Relaxed surfaces of Cu3Ge (Pmmn)

Miller indices refer to the conventional cell with roughly a = 4.2 Å, b = 5.2 Å, c = 4.5 Å. A slab's termination, or an adsorbate's site, needn't be the most stable one. Unless it was free, the lattice is the bulk crystal's, which may come from another functional.

A (001) slab (12 Cu and 4 Ge atoms), relaxed in RPBE:
16
Lattice="4.273 0 0 0 5.3627 0 0 0 21.9047" pbc="T T F"
Ge 1.068 1.341 7.184
Cu 1.068 4.022 7.272
Cu 3.205 0.027 7.804
Cu 3.205 2.654 7.804
Cu 1.068 0.024 9.471
Cu 1.068 2.657 9.471
Ge 3.205 4.022 10.051
Cu 3.205 1.341 10.151
Cu 1.068 4.022 11.754
Ge 1.068 1.341 11.854
Cu 3.205 2.705 12.434
Cu 3.205 5.339 12.434
Cu 1.068 2.708 14.1
Cu 1.068 5.336 14.1
Cu 3.205 1.341 14.633
Ge 3.205 4.022 14.72

A (001) slab with F added as an adsorbate (24 Cu, 1 F and 8 Ge atoms), relaxed in RPBE with the first 16 atoms held:
33
Lattice="4.273 5.3627 0 -4.273 5.3627 0 0 0 21.9047" pbc="T T F"
Ge 1.068 1.341 5.934
Ge 1.068 6.703 5.934
Cu -3.205 4.022 6.022
Cu 1.068 4.022 6.022
Cu -1.068 2.654 6.554
Cu -1.068 5.39 6.554
Cu 3.205 5.39 6.554
Cu -1.068 8.017 6.554
Cu 1.068 2.657 8.221
Cu -3.205 5.387 8.221
Cu 1.068 5.387 8.221
Cu 1.068 8.02 8.221
Ge -1.068 4.022 8.801
Ge 3.205 4.022 8.801
Cu -1.068 1.341 8.901
Cu -1.068 6.703 8.901
Cu 1.082 4.021 10.492
Cu 1.055 9.384 10.492
Ge -3.203 6.703 10.622
Ge 1.066 6.703 10.622
Cu -1.068 2.706 11.176
Cu -1.068 5.332 11.177
Cu 3.205 5.347 11.186
Cu -1.068 8.06 11.202
Cu 1.093 2.726 12.872
Cu -3.23 5.314 12.869
Cu 1.093 5.314 12.869
Cu 1.044 8.089 12.872
Cu -1.068 1.346 13.374
Cu -1.068 6.689 13.377
Ge -1.068 4.019 13.455
Ge 3.205 4.024 13.753
F -1.068 9.361 15.565
